Relaxed structures from a DFT study of these cases:
- a 2-atom Pt cluster on bare GaN(10-10)
- a single Pt adatom on bare GaN(10-10)
- a 3-atom Pt cluster on bare GaN(10-10)
- a 4-atom Pt cluster on bare GaN(10-10)
- a 5-atom Pt cluster on bare GaN(10-10)
- a 6-atom Pt cluster on bare GaN(10-10)

They can include metastable forms and reference structures, such as a clean host or a free molecule. Learned potentials proposed many of the starting structures, and made any amorphous part.

A slab (Ga48N48Pt4, net moment 2 μB), relaxed in PBEsol with the first 48 atoms held:
100
Lattice="10.8451 0 0 -4.9375 9.0948 0 0 0 27.6" pbc="T T F"
N 8.517 0.959 2
N 0.464 2.475 2
N 3.256 3.991 2
N 6.048 5.507 2
N -2.005 7.022 2
N 0.787 8.538 2
Ga 1.319 0.9 2.248
Ga 4.111 2.416 2.248
Ga 6.903 3.932 2.248
Ga -1.15 5.448 2.248
Ga 1.642 6.964 2.248
Ga 4.434 8.479 2.248
Ga 6.825 0.746 2.797
Ga -1.228 2.262 2.797
Ga 1.564 3.778 2.797
Ga 4.356 5.293 2.797
Ga -3.697 6.809 2.797
Ga -0.904 8.325 2.797
N 3.105 0.939 2.882
N 5.898 2.455 2.882
N -2.156 3.97 2.882
N 0.637 5.486 2.882
N 3.429 7.002 2.882
N -4.624 8.518 2.882
N 7.118 0.207 4.729
N -0.935 1.723 4.729
N 1.857 3.238 4.729
N 4.649 4.754 4.729
N -3.404 6.27 4.729
N -0.612 7.786 4.729
Ga -0.011 0.02 4.779
Ga 2.781 1.536 4.779
Ga 5.573 3.052 4.779
Ga -2.48 4.567 4.779
Ga 0.312 6.083 4.779
Ga 3.105 7.599 4.779
N 1.699 0.199 5.649
Ga 8.215 1.514 5.622
N 4.491 1.715 5.649
Ga 0.162 3.03 5.622
N 7.284 3.231 5.649
Ga 2.955 4.546 5.622
N -0.77 4.747 5.649
Ga 5.747 6.062 5.622
N 2.023 6.263 5.649
Ga -2.306 7.578 5.622
N 4.815 7.778 5.649
Ga 0.486 9.093 5.622
Ga 1.387 0.762 7.503
N 8.527 0.966 7.499
Ga 4.184 2.28 7.502
N 0.454 2.467 7.456
Ga 6.986 3.785 7.515
N 3.256 3.993 7.462
Ga -1.076 5.301 7.514
N 6.055 5.507 7.476
Ga 1.724 6.823 7.512
N -2.002 7.021 7.489
Ga 4.505 8.336 7.526
N 0.795 8.538 7.488
Ga 1.521 3.821 8.33
Ga 4.333 5.329 8.343
Ga 6.825 0.761 8.373
N 3.106 0.936 8.402
Ga -1.219 2.309 8.409
N 5.879 2.458 8.417
N -2.173 4.002 8.419
N 0.615 5.538 8.411
Ga -3.706 6.829 8.367
Ga -0.903 8.332 8.364
N -4.628 8.54 8.424
N 3.399 7.032 8.452
N 1.85 3.207 10.089
Ga 2.761 1.541 10.244
N 4.718 4.742 10.179
N 7.118 0.176 10.306
N -0.9 1.728 10.274
Ga 5.649 3.057 10.303
N -3.368 6.246 10.279
N -0.593 7.778 10.305
Ga 5.844 9.092 10.318
Ga -2.407 4.511 10.37
Ga 0.337 5.985 10.356
Ga 3.108 7.527 10.414
Ga 8.175 1.662 10.906
Ga 2.993 4.48 10.949
Ga 5.675 6.202 10.892
Ga -2.374 7.696 10.949
Ga 5.348 0.154 10.959
N 1.661 0.217 11.181
N 4.464 1.785 11.216
N 7.294 3.229 11.168
N -0.739 4.702 11.174
N 2.026 6.184 11.224
N 4.813 7.773 11.18
Ga 0.245 3.102 11.258
Pt 1.358 1.491 12.8
Pt 3.541 2.789 12.822
Pt 1.965 4.974 13.003
Pt 1.803 3.138 14.663

A slab (Ga48N48Pt4), relaxed in rev-vdW-DF2 with the first 48 atoms held:
100
Lattice="10.8451 0 0 -4.9375 9.0948 0 0 0 27.6" pbc="T T F"
N 8.517 0.959 2
N 0.464 2.475 2
N 3.256 3.991 2
N 6.048 5.507 2
N -2.005 7.022 2
N 0.787 8.538 2
Ga 1.319 0.9 2.248
Ga 4.111 2.416 2.248
Ga 6.903 3.932 2.248
Ga -1.15 5.448 2.248
Ga 1.642 6.964 2.248
Ga 4.434 8.479 2.248
Ga 6.825 0.746 2.797
Ga -1.228 2.262 2.797
Ga 1.564 3.778 2.797
Ga 4.356 5.293 2.797
Ga -3.697 6.809 2.797
Ga -0.904 8.325 2.797
N 3.105 0.939 2.882
N 5.898 2.455 2.882
N -2.156 3.97 2.882
N 0.637 5.486 2.882
N 3.429 7.002 2.882
N -4.624 8.518 2.882
N 7.118 0.207 4.729
N -0.935 1.723 4.729
N 1.857 3.238 4.729
N 4.649 4.754 4.729
N -3.404 6.27 4.729
N -0.612 7.786 4.729
Ga -0.011 0.02 4.779
Ga 2.781 1.536 4.779
Ga 5.573 3.052 4.779
Ga -2.48 4.567 4.779
Ga 0.312 6.083 4.779
Ga 3.105 7.599 4.779
N 1.699 0.199 5.649
Ga 8.215 1.514 5.622
N 4.491 1.715 5.649
Ga 0.162 3.03 5.622
N 7.284 3.231 5.649
Ga 2.955 4.546 5.622
N -0.77 4.747 5.649
Ga 5.747 6.062 5.622
N 2.023 6.263 5.649
Ga -2.306 7.578 5.622
N 4.815 7.778 5.649
Ga 0.486 9.093 5.622
Ga 1.388 0.759 7.519
N 8.526 0.967 7.513
Ga 4.186 2.279 7.519
N 0.454 2.47 7.474
Ga 6.988 3.784 7.533
N 3.254 3.994 7.479
Ga -1.074 5.297 7.532
N 6.052 5.507 7.493
Ga 1.727 6.819 7.532
N -2.004 7.02 7.504
Ga 4.507 8.334 7.542
N 0.795 8.539 7.503
Ga 6.825 0.759 8.405
N 3.105 0.936 8.432
Ga -1.219 2.304 8.441
Ga 1.526 3.815 8.375
Ga 4.334 5.324 8.383
N 0.615 5.537 8.447
Ga -3.705 6.824 8.402
Ga -0.902 8.328 8.396
N 5.879 2.461 8.452
N -2.173 4.002 8.458
N 3.402 7.034 8.486
N -4.628 8.54 8.458
N 1.851 3.204 10.153
N 4.71 4.739 10.232
N 7.117 0.18 10.35
Ga 2.766 1.532 10.284
N -0.902 1.724 10.319
N -3.372 6.244 10.327
N -0.595 7.777 10.348
Ga 5.647 3.052 10.353
Ga -2.408 4.509 10.426
Ga 0.34 5.986 10.404
Ga 5.851 9.086 10.365
Ga 3.113 7.532 10.462
Ga 5.353 0.14 11.047
Ga 8.178 1.655 10.995
Ga 2.991 4.474 11.046
Ga 5.675 6.188 10.985
Ga -2.368 7.681 11.037
N 1.668 0.22 11.249
N 7.289 3.232 11.245
N -0.738 4.706 11.247
N 4.461 1.784 11.276
Ga 0.24 3.093 11.328
N 2.029 6.194 11.277
N 4.816 7.778 11.254
Pt 1.332 1.471 12.907
Pt 3.537 2.758 12.936
Pt 1.971 5.034 13.112
Pt 1.803 3.153 14.766

A slab (Ga48N48Pt5), relaxed in r2SCAN+rVV10 with the first 48 atoms held:
101
Lattice="10.8451 0 0 -4.9375 9.0948 0 0 0 27.6" pbc="T T F"
N 8.517 0.959 2
N 0.464 2.475 2
N 3.256 3.991 2
N 6.048 5.507 2
N -2.005 7.022 2
N 0.787 8.538 2
Ga 1.319 0.9 2.248
Ga 4.111 2.416 2.248
Ga 6.903 3.932 2.248
Ga -1.15 5.448 2.248
Ga 1.642 6.964 2.248
Ga 4.434 8.479 2.248
Ga 6.825 0.746 2.797
Ga -1.228 2.262 2.797
Ga 1.564 3.778 2.797
Ga 4.356 5.293 2.797
Ga -3.697 6.809 2.797
Ga -0.904 8.325 2.797
N 3.105 0.939 2.882
N 5.898 2.455 2.882
N -2.156 3.97 2.882
N 0.637 5.486 2.882
N 3.429 7.002 2.882
N -4.624 8.518 2.882
N 7.118 0.207 4.729
N -0.935 1.723 4.729
N 1.857 3.238 4.729
N 4.649 4.754 4.729
N -3.404 6.27 4.729
N -0.612 7.786 4.729
Ga -0.011 0.02 4.779
Ga 2.781 1.536 4.779
Ga 5.573 3.052 4.779
Ga -2.48 4.567 4.779
Ga 0.312 6.083 4.779
Ga 3.105 7.599 4.779
N 1.699 0.199 5.649
Ga 8.215 1.514 5.622
N 4.491 1.715 5.649
Ga 0.162 3.03 5.622
N 7.284 3.231 5.649
Ga 2.955 4.546 5.622
N -0.77 4.747 5.649
Ga 5.747 6.062 5.622
N 2.023 6.263 5.649
Ga -2.306 7.578 5.622
N 4.815 7.778 5.649
Ga 0.486 9.093 5.622
Ga 1.374 0.762 7.476
N 8.511 0.962 7.499
Ga 4.196 2.294 7.476
N 0.459 2.478 7.477
Ga 6.989 3.799 7.512
N 3.256 3.997 7.477
Ga -1.077 5.313 7.504
N 6.048 5.513 7.499
Ga 1.716 6.829 7.504
N -2.01 7.015 7.457
Ga 4.499 8.335 7.512
N 0.796 8.538 7.457
N 3.099 0.95 8.318
Ga -0.908 8.331 8.346
Ga 6.794 0.742 8.398
Ga -1.235 2.301 8.384
N 5.883 2.469 8.398
Ga 1.544 3.816 8.37
N -2.158 4.009 8.435
Ga 4.327 5.32 8.384
N 0.624 5.51 8.408
Ga -3.676 6.833 8.399
N 3.398 7.026 8.435
N -4.628 8.537 8.398
Ga 2.786 1.526 10.111
N -0.596 7.757 10.123
N 1.861 3.23 10.187
N 7.077 0.163 10.286
N 9.912 1.699 10.255
Ga 5.648 3.067 10.261
N 4.668 4.74 10.255
Ga 0.344 6.026 10.292
N -3.345 6.28 10.286
Ga 5.843 9.061 10.261
Ga -2.452 4.527 10.357
Ga 3.123 7.554 10.356
Ga 8.124 1.618 10.89
Ga 5.71 6.195 10.89
N 1.699 0.209 11.037
N 4.484 1.72 11.037
Ga 0.224 2.947 11.214
N 7.291 3.217 11.151
Ga 2.991 4.449 11.214
N -0.719 4.647 11.241
N 2.079 6.166 11.241
Ga -2.197 7.612 11.248
N 4.822 7.765 11.151
Ga 0.397 9.02 11.248
Pt 1.491 1.199 12.732
Pt 3.765 2.434 12.732
Pt -1.091 6.026 12.759
Pt 1.125 7.229 12.759
Pt -1.095 8.674 13.335

A slab (Ga48N48Pt5), relaxed in r2SCAN+rVV10 with the first 48 atoms held:
101
Lattice="10.8451 0 0 -4.9375 9.0948 0 0 0 27.6" pbc="T T F"
N 8.517 0.959 2
N 0.464 2.475 2
N 3.256 3.991 2
N 6.048 5.507 2
N -2.005 7.022 2
N 0.787 8.538 2
Ga 1.319 0.9 2.248
Ga 4.111 2.416 2.248
Ga 6.903 3.932 2.248
Ga -1.15 5.448 2.248
Ga 1.642 6.964 2.248
Ga 4.434 8.479 2.248
Ga 6.825 0.746 2.797
Ga -1.228 2.262 2.797
Ga 1.564 3.778 2.797
Ga 4.356 5.293 2.797
Ga -3.697 6.809 2.797
Ga -0.904 8.325 2.797
N 3.105 0.939 2.882
N 5.898 2.455 2.882
N -2.156 3.97 2.882
N 0.637 5.486 2.882
N 3.429 7.002 2.882
N -4.624 8.518 2.882
N 7.118 0.207 4.729
N -0.935 1.723 4.729
N 1.857 3.238 4.729
N 4.649 4.754 4.729
N -3.404 6.27 4.729
N -0.612 7.786 4.729
Ga -0.011 0.02 4.779
Ga 2.781 1.536 4.779
Ga 5.573 3.052 4.779
Ga -2.48 4.567 4.779
Ga 0.312 6.083 4.779
Ga 3.105 7.599 4.779
N 1.699 0.199 5.649
Ga 8.215 1.514 5.622
N 4.491 1.715 5.649
Ga 0.162 3.03 5.622
N 7.284 3.231 5.649
Ga 2.955 4.546 5.622
N -0.77 4.747 5.649
Ga 5.747 6.062 5.622
N 2.023 6.263 5.649
Ga -2.306 7.578 5.622
N 4.815 7.778 5.649
Ga 0.486 9.093 5.622
Ga 1.401 0.77 7.49
N 8.514 0.958 7.478
Ga 4.19 2.278 7.508
N 0.467 2.476 7.475
Ga 6.975 3.798 7.501
N 3.246 3.99 7.486
Ga -1.071 5.316 7.498
N 6.042 5.505 7.464
Ga 1.721 6.819 7.526
N -1.995 7.025 7.454
Ga 4.498 8.336 7.494
N 0.779 8.533 7.498
Ga -3.702 6.843 8.337
Ga 6.816 0.76 8.362
N 3.091 0.955 8.405
Ga -1.232 2.292 8.356
N 5.901 2.475 8.416
Ga 1.531 3.796 8.391
N -2.16 3.985 8.39
Ga 4.345 5.329 8.363
N 0.612 5.507 8.424
N 3.421 7.041 8.438
Ga -0.939 8.326 8.398
N -4.638 8.549 8.36
N -3.353 6.25 10.107
N 9.884 1.715 10.211
N 4.644 4.71 10.213
Ga 5.869 9.067 10.21
N 7.137 0.19 10.294
Ga 2.842 1.539 10.283
Ga 5.55 3.009 10.31
N 1.85 3.207 10.256
Ga -2.418 4.556 10.253
Ga 0.348 6.043 10.34
N -0.64 7.741 10.275
Ga 3.142 7.553 10.384
Ga 5.328 0.096 10.897
Ga 8.144 1.659 10.934
Ga 2.878 4.668 10.888
Ga 5.811 6.007 11.036
N 1.715 0.186 11.072
N 4.503 1.696 11.147
N 4.891 7.726 11.117
N 7.255 3.288 11.204
N -0.716 4.673 11.208
N 2.031 6.253 11.162
Ga 0.187 2.924 11.281
Ga -2.377 7.494 11.256
Pt 0.923 0.92 12.719
Pt 6.951 4.658 12.829
Pt -1.591 5.736 12.793
Pt 6.024 7.524 12.961
Pt -3.263 6.45 14.566

A slab (Ga48N48Pt5), relaxed in PBEsol with the first 48 atoms held:
101
Lattice="10.8451 0 0 -4.9375 9.0948 0 0 0 27.6" pbc="T T F"
N 8.517 0.959 2
N 0.464 2.475 2
N 3.256 3.991 2
N 6.048 5.507 2
N -2.005 7.022 2
N 0.787 8.538 2
Ga 1.319 0.9 2.248
Ga 4.111 2.416 2.248
Ga 6.903 3.932 2.248
Ga -1.15 5.448 2.248
Ga 1.642 6.964 2.248
Ga 4.434 8.479 2.248
Ga 6.825 0.746 2.797
Ga -1.228 2.262 2.797
Ga 1.564 3.778 2.797
Ga 4.356 5.293 2.797
Ga -3.697 6.809 2.797
Ga -0.904 8.325 2.797
N 3.105 0.939 2.882
N 5.898 2.455 2.882
N -2.156 3.97 2.882
N 0.637 5.486 2.882
N 3.429 7.002 2.882
N -4.624 8.518 2.882
N 7.118 0.207 4.729
N -0.935 1.723 4.729
N 1.857 3.238 4.729
N 4.649 4.754 4.729
N -3.404 6.27 4.729
N -0.612 7.786 4.729
Ga -0.011 0.02 4.779
Ga 2.781 1.536 4.779
Ga 5.573 3.052 4.779
Ga -2.48 4.567 4.779
Ga 0.312 6.083 4.779
Ga 3.105 7.599 4.779
N 1.699 0.199 5.649
Ga 8.215 1.514 5.622
N 4.491 1.715 5.649
Ga 0.162 3.03 5.622
N 7.284 3.231 5.649
Ga 2.955 4.546 5.622
N -0.77 4.747 5.649
Ga 5.747 6.062 5.622
N 2.023 6.263 5.649
Ga -2.306 7.578 5.622
N 4.815 7.778 5.649
Ga 0.486 9.093 5.622
Ga 1.375 0.762 7.481
N 8.513 0.963 7.502
Ga 4.196 2.294 7.481
N 0.46 2.479 7.481
Ga 6.991 3.798 7.518
N 3.255 3.997 7.481
Ga -1.075 5.312 7.511
N 6.047 5.512 7.502
Ga 1.715 6.826 7.511
N -2.01 7.014 7.458
Ga 4.498 8.333 7.518
N 0.797 8.538 7.458
N 3.1 0.949 8.324
Ga -0.907 8.329 8.35
Ga 6.796 0.74 8.406
Ga -1.233 2.3 8.395
N 5.884 2.468 8.405
Ga 1.544 3.814 8.383
N -2.156 4.01 8.446
Ga 4.327 5.318 8.395
N 0.624 5.509 8.424
Ga -3.676 6.83 8.406
N 3.396 7.024 8.446
N -4.628 8.536 8.405
Ga 2.786 1.526 10.124
N -0.593 7.751 10.126
N 1.861 3.231 10.204
N 7.078 0.158 10.295
N 9.914 1.7 10.268
Ga 5.651 3.069 10.272
N 4.666 4.738 10.268
Ga 0.347 6.02 10.317
N -3.341 6.277 10.295
Ga 5.84 9.059 10.271
Ga -2.447 4.525 10.373
Ga 3.123 7.548 10.373
Ga 8.122 1.619 10.894
Ga 5.71 6.197 10.894
N 1.699 0.202 11.044
N 4.489 1.717 11.044
Ga 0.232 2.934 11.249
N 7.291 3.218 11.17
Ga 2.997 4.435 11.249
N 4.822 7.765 11.17
N -0.719 4.641 11.283
N 2.084 6.163 11.282
Ga -2.195 7.612 11.253
Ga 0.396 9.019 11.252
Pt 1.518 1.173 12.743
Pt 3.773 2.397 12.743
Pt -1.085 6.035 12.766
Pt 1.115 7.229 12.765
Pt -1.097 8.681 13.335

A slab (Ga48N48Pt5), relaxed in rev-vdW-DF2 with the first 48 atoms held:
101
Lattice="10.8451 0 0 -4.9375 9.0948 0 0 0 27.6" pbc="T T F"
N 8.517 0.959 2
N 0.464 2.475 2
N 3.256 3.991 2
N 6.048 5.507 2
N -2.005 7.022 2
N 0.787 8.538 2
Ga 1.319 0.9 2.248
Ga 4.111 2.416 2.248
Ga 6.903 3.932 2.248
Ga -1.15 5.448 2.248
Ga 1.642 6.964 2.248
Ga 4.434 8.479 2.248
Ga 6.825 0.746 2.797
Ga -1.228 2.262 2.797
Ga 1.564 3.778 2.797
Ga 4.356 5.293 2.797
Ga -3.697 6.809 2.797
Ga -0.904 8.325 2.797
N 3.105 0.939 2.882
N 5.898 2.455 2.882
N -2.156 3.97 2.882
N 0.637 5.486 2.882
N 3.429 7.002 2.882
N -4.624 8.518 2.882
N 7.118 0.207 4.729
N -0.935 1.723 4.729
N 1.857 3.238 4.729
N 4.649 4.754 4.729
N -3.404 6.27 4.729
N -0.612 7.786 4.729
Ga -0.011 0.02 4.779
Ga 2.781 1.536 4.779
Ga 5.573 3.052 4.779
Ga -2.48 4.567 4.779
Ga 0.312 6.083 4.779
Ga 3.105 7.599 4.779
N 1.699 0.199 5.649
Ga 8.215 1.514 5.622
N 4.491 1.715 5.649
Ga 0.162 3.03 5.622
N 7.284 3.231 5.649
Ga 2.955 4.546 5.622
N -0.77 4.747 5.649
Ga 5.747 6.062 5.622
N 2.023 6.263 5.649
Ga -2.306 7.578 5.622
N 4.815 7.778 5.649
Ga 0.486 9.093 5.622
Ga 1.377 0.758 7.498
N 8.511 0.964 7.516
Ga 4.198 2.29 7.499
N 0.459 2.479 7.495
Ga 6.99 3.796 7.534
N 3.255 3.997 7.495
Ga -1.076 5.309 7.526
N 6.047 5.514 7.516
Ga 1.718 6.825 7.526
N -2.01 7.018 7.477
Ga 4.501 8.332 7.534
N 0.794 8.539 7.477
Ga 6.798 0.738 8.44
N 3.1 0.949 8.364
Ga -1.232 2.296 8.426
N 5.883 2.469 8.442
Ga 1.547 3.809 8.414
Ga 4.33 5.316 8.426
Ga -3.675 6.827 8.44
Ga -0.904 8.324 8.394
N -4.629 8.538 8.442
N -2.159 4.01 8.479
N 0.623 5.51 8.451
N 3.397 7.027 8.479
Ga 2.788 1.523 10.174
N 1.86 3.233 10.248
N -0.596 7.756 10.192
N 7.075 0.162 10.343
N 9.913 1.704 10.311
Ga 5.648 3.065 10.322
N 4.663 4.741 10.311
N -3.343 6.282 10.343
Ga 5.845 9.059 10.322
Ga -2.45 4.524 10.418
Ga 0.346 6.021 10.352
Ga 3.125 7.551 10.418
Ga 8.126 1.614 10.982
Ga 5.712 6.191 10.982
N 1.699 0.21 11.126
N 4.482 1.721 11.125
N 7.286 3.224 11.246
N 4.819 7.773 11.246
Ga 0.229 2.939 11.312
Ga 2.995 4.44 11.312
N -0.721 4.655 11.334
N 2.073 6.172 11.334
Ga -2.197 7.606 11.337
Ga 0.403 9.018 11.336
Pt 1.486 1.19 12.84
Pt 3.777 2.433 12.84
Pt -1.094 6.012 12.871
Pt 1.138 7.225 12.872
Pt -1.095 8.675 13.453

A slab (Ga48N48Pt5), relaxed in PBEsol with the first 48 atoms held:
101
Lattice="10.8451 0 0 -4.9375 9.0948 0 0 0 27.6" pbc="T T F"
N 8.517 0.959 2
N 0.464 2.475 2
N 3.256 3.991 2
N 6.048 5.507 2
N -2.005 7.022 2
N 0.787 8.538 2
Ga 1.319 0.9 2.248
Ga 4.111 2.416 2.248
Ga 6.903 3.932 2.248
Ga -1.15 5.448 2.248
Ga 1.642 6.964 2.248
Ga 4.434 8.479 2.248
Ga 6.825 0.746 2.797
Ga -1.228 2.262 2.797
Ga 1.564 3.778 2.797
Ga 4.356 5.293 2.797
Ga -3.697 6.809 2.797
Ga -0.904 8.325 2.797
N 3.105 0.939 2.882
N 5.898 2.455 2.882
N -2.156 3.97 2.882
N 0.637 5.486 2.882
N 3.429 7.002 2.882
N -4.624 8.518 2.882
N 7.118 0.207 4.729
N -0.935 1.723 4.729
N 1.857 3.238 4.729
N 4.649 4.754 4.729
N -3.404 6.27 4.729
N -0.612 7.786 4.729
Ga -0.011 0.02 4.779
Ga 2.781 1.536 4.779
Ga 5.573 3.052 4.779
Ga -2.48 4.567 4.779
Ga 0.312 6.083 4.779
Ga 3.105 7.599 4.779
N 1.699 0.199 5.649
Ga 8.215 1.514 5.622
N 4.491 1.715 5.649
Ga 0.162 3.03 5.622
N 7.284 3.231 5.649
Ga 2.955 4.546 5.622
N -0.77 4.747 5.649
Ga 5.747 6.062 5.622
N 2.023 6.263 5.649
Ga -2.306 7.578 5.622
N 4.815 7.778 5.649
Ga 0.486 9.093 5.622
Ga 1.401 0.77 7.495
N 8.513 0.957 7.48
Ga 4.191 2.277 7.513
N 0.466 2.476 7.479
Ga 6.976 3.798 7.505
N 3.244 3.989 7.488
Ga -1.071 5.315 7.502
N 6.042 5.506 7.466
Ga 1.722 6.819 7.531
N -1.994 7.026 7.456
Ga 4.498 8.336 7.499
N 0.779 8.533 7.503
Ga -3.701 6.845 8.338
Ga 6.818 0.759 8.373
N 3.09 0.955 8.414
Ga -1.233 2.29 8.363
N 5.903 2.475 8.425
Ga 1.53 3.795 8.399
N -2.16 3.985 8.4
Ga 4.343 5.328 8.366
N 0.611 5.507 8.434
Ga -0.939 8.325 8.408
N -4.639 8.55 8.371
N 3.422 7.043 8.451
N -3.348 6.247 10.106
N 9.879 1.718 10.222
N 4.64 4.704 10.216
Ga 5.867 9.067 10.229
N 7.139 0.192 10.308
Ga 2.846 1.542 10.297
Ga 5.551 3.006 10.321
N 1.848 3.205 10.268
Ga -2.412 4.556 10.268
N -0.647 7.736 10.29
Ga 0.35 6.043 10.352
Ga 3.144 7.554 10.4
Ga 5.325 0.097 10.902
Ga 2.872 4.672 10.892
Ga 8.14 1.668 10.954
Ga 5.813 5.996 11.026
N 1.721 0.187 11.087
N 4.895 7.721 11.146
N 4.504 1.698 11.169
N 7.247 3.302 11.24
N -0.708 4.668 11.233
N 2.029 6.259 11.185
Ga 0.192 2.91 11.306
Ga -2.388 7.488 11.276
Pt 0.905 0.891 12.721
Pt 6.977 4.688 12.833
Pt -1.564 5.722 12.792
Pt 6.046 7.496 12.948
Pt -3.221 6.457 14.564

A slab (Ga48N48Pt5), relaxed in rev-vdW-DF2 with the first 48 atoms held:
101
Lattice="10.8451 0 0 -4.9375 9.0948 0 0 0 27.6" pbc="T T F"
N 8.517 0.959 2
N 0.464 2.475 2
N 3.256 3.991 2
N 6.048 5.507 2
N -2.005 7.022 2
N 0.787 8.538 2
Ga 1.319 0.9 2.248
Ga 4.111 2.416 2.248
Ga 6.903 3.932 2.248
Ga -1.15 5.448 2.248
Ga 1.642 6.964 2.248
Ga 4.434 8.479 2.248
Ga 6.825 0.746 2.797
Ga -1.228 2.262 2.797
Ga 1.564 3.778 2.797
Ga 4.356 5.293 2.797
Ga -3.697 6.809 2.797
Ga -0.904 8.325 2.797
N 3.105 0.939 2.882
N 5.898 2.455 2.882
N -2.156 3.97 2.882
N 0.637 5.486 2.882
N 3.429 7.002 2.882
N -4.624 8.518 2.882
N 7.118 0.207 4.729
N -0.935 1.723 4.729
N 1.857 3.238 4.729
N 4.649 4.754 4.729
N -3.404 6.27 4.729
N -0.612 7.786 4.729
Ga -0.011 0.02 4.779
Ga 2.781 1.536 4.779
Ga 5.573 3.052 4.779
Ga -2.48 4.567 4.779
Ga 0.312 6.083 4.779
Ga 3.105 7.599 4.779
N 1.699 0.199 5.649
Ga 8.215 1.514 5.622
N 4.491 1.715 5.649
Ga 0.162 3.03 5.622
N 7.284 3.231 5.649
Ga 2.955 4.546 5.622
N -0.77 4.747 5.649
Ga 5.747 6.062 5.622
N 2.023 6.263 5.649
Ga -2.306 7.578 5.622
N 4.815 7.778 5.649
Ga 0.486 9.093 5.622
Ga 1.402 0.766 7.511
N 8.514 0.959 7.496
Ga 4.192 2.275 7.531
N 0.466 2.477 7.493
Ga 6.977 3.794 7.523
N 3.245 3.991 7.504
Ga -1.068 5.312 7.519
N 6.042 5.507 7.482
Ga 1.724 6.817 7.549
N -1.996 7.026 7.472
Ga 4.499 8.332 7.518
N 0.779 8.534 7.516
Ga 6.819 0.756 8.406
N 3.089 0.955 8.449
Ga -1.23 2.285 8.399
Ga 1.534 3.792 8.433
N -2.16 3.985 8.433
Ga 4.345 5.324 8.404
Ga -3.699 6.837 8.38
Ga -0.935 8.322 8.439
N -4.637 8.548 8.406
N 5.9 2.475 8.461
N 0.612 5.508 8.469
N 3.421 7.043 8.489
N -3.353 6.247 10.167
Ga 2.84 1.536 10.344
N 9.889 1.721 10.271
N 1.844 3.208 10.314
Ga -2.412 4.55 10.31
N 4.646 4.71 10.268
N -0.644 7.739 10.332
Ga 5.872 9.064 10.272
N 7.137 0.19 10.353
Ga 5.553 3.003 10.371
Ga 0.351 6.04 10.399
Ga 3.145 7.552 10.456
Ga 5.328 0.091 10.99
Ga 8.153 1.651 11.037
Ga 2.881 4.662 10.982
Ga 5.813 6.002 11.116
N 1.713 0.185 11.163
N 4.497 1.702 11.238
N 4.894 7.732 11.214
N 7.253 3.294 11.297
N -0.721 4.684 11.303
N 2.027 6.258 11.26
Ga -2.376 7.487 11.343
Ga 0.19 2.923 11.381
Pt 0.921 0.917 12.822
Pt 6.954 4.645 12.937
Pt -1.585 5.731 12.902
Pt 6.017 7.508 13.069
Pt -3.27 6.424 14.706

A slab (Ga48N48Pt6), relaxed in r2SCAN+rVV10 with the first 48 atoms held:
102
Lattice="10.8451 0 0 -4.9375 9.0948 0 0 0 27.6" pbc="T T F"
N 8.517 0.959 2
N 0.464 2.475 2
N 3.256 3.991 2
N 6.048 5.507 2
N -2.005 7.022 2
N 0.787 8.538 2
Ga 1.319 0.9 2.248
Ga 4.111 2.416 2.248
Ga 6.903 3.932 2.248
Ga -1.15 5.448 2.248
Ga 1.642 6.964 2.248
Ga 4.434 8.479 2.248
Ga 6.825 0.746 2.797
Ga -1.228 2.262 2.797
Ga 1.564 3.778 2.797
Ga 4.356 5.293 2.797
Ga -3.697 6.809 2.797
Ga -0.904 8.325 2.797
N 3.105 0.939 2.882
N 5.898 2.455 2.882
N -2.156 3.97 2.882
N 0.637 5.486 2.882
N 3.429 7.002 2.882
N -4.624 8.518 2.882
N 7.118 0.207 4.729
N -0.935 1.723 4.729
N 1.857 3.238 4.729
N 4.649 4.754 4.729
N -3.404 6.27 4.729
N -0.612 7.786 4.729
Ga -0.011 0.02 4.779
Ga 2.781 1.536 4.779
Ga 5.573 3.052 4.779
Ga -2.48 4.567 4.779
Ga 0.312 6.083 4.779
Ga 3.105 7.599 4.779
N 1.699 0.199 5.649
Ga 8.215 1.514 5.622
N 4.491 1.715 5.649
Ga 0.162 3.03 5.622
N 7.284 3.231 5.649
Ga 2.955 4.546 5.622
N -0.77 4.747 5.649
Ga 5.747 6.062 5.622
N 2.023 6.263 5.649
Ga -2.306 7.578 5.622
N 4.815 7.778 5.649
Ga 0.486 9.093 5.622
N 8.518 0.958 7.434
Ga 1.397 0.762 7.509
Ga 4.162 2.269 7.5
N 0.475 2.478 7.471
Ga 6.975 3.799 7.49
N 3.238 3.989 7.5
Ga -1.054 5.324 7.5
N 6.047 5.509 7.486
Ga 1.715 6.822 7.509
N -1.993 7.036 7.501
Ga 4.505 8.349 7.49
N 0.778 8.53 7.471
Ga 6.814 0.782 8.331
Ga 9.594 2.291 8.332
N 5.87 2.483 8.36
Ga 1.532 3.783 8.419
N -2.165 4.009 8.359
Ga 4.352 5.311 8.378
Ga 7.135 6.823 8.378
N 3.43 7.013 8.4
Ga -0.891 8.356 8.419
N 6.21 8.522 8.4
N 3.078 0.954 8.45
N 0.639 5.518 8.451
N 7.173 0.201 10.103
N 9.885 1.674 10.105
Ga 5.502 2.972 10.232
Ga -2.373 4.584 10.231
Ga 3.145 7.586 10.249
Ga 5.885 9.073 10.249
N 1.839 3.198 10.323
N 4.633 4.736 10.261
N -3.381 6.274 10.259
N -0.568 7.776 10.323
Ga 2.838 1.514 10.365
Ga 0.3 6.022 10.366
N 7.259 3.278 10.923
Ga 2.884 4.628 10.961
Ga -2.335 7.681 10.961
Ga 8.195 1.553 11.086
N 4.534 1.658 11.147
Ga 5.544 0.076 11.172
N 1.683 0.197 11.234
Ga 0.032 2.972 11.176
N -0.746 4.68 11.152
N 2.032 6.275 11.238
N 4.872 7.672 11.207
Ga 5.817 5.933 11.271
Pt 0.495 1.038 12.744
Pt 6.911 3.946 12.713
Pt 1.982 7.734 12.746
Pt 4.186 8.942 12.719
Pt 6.851 1.206 13.293
Pt 9.217 2.474 13.308
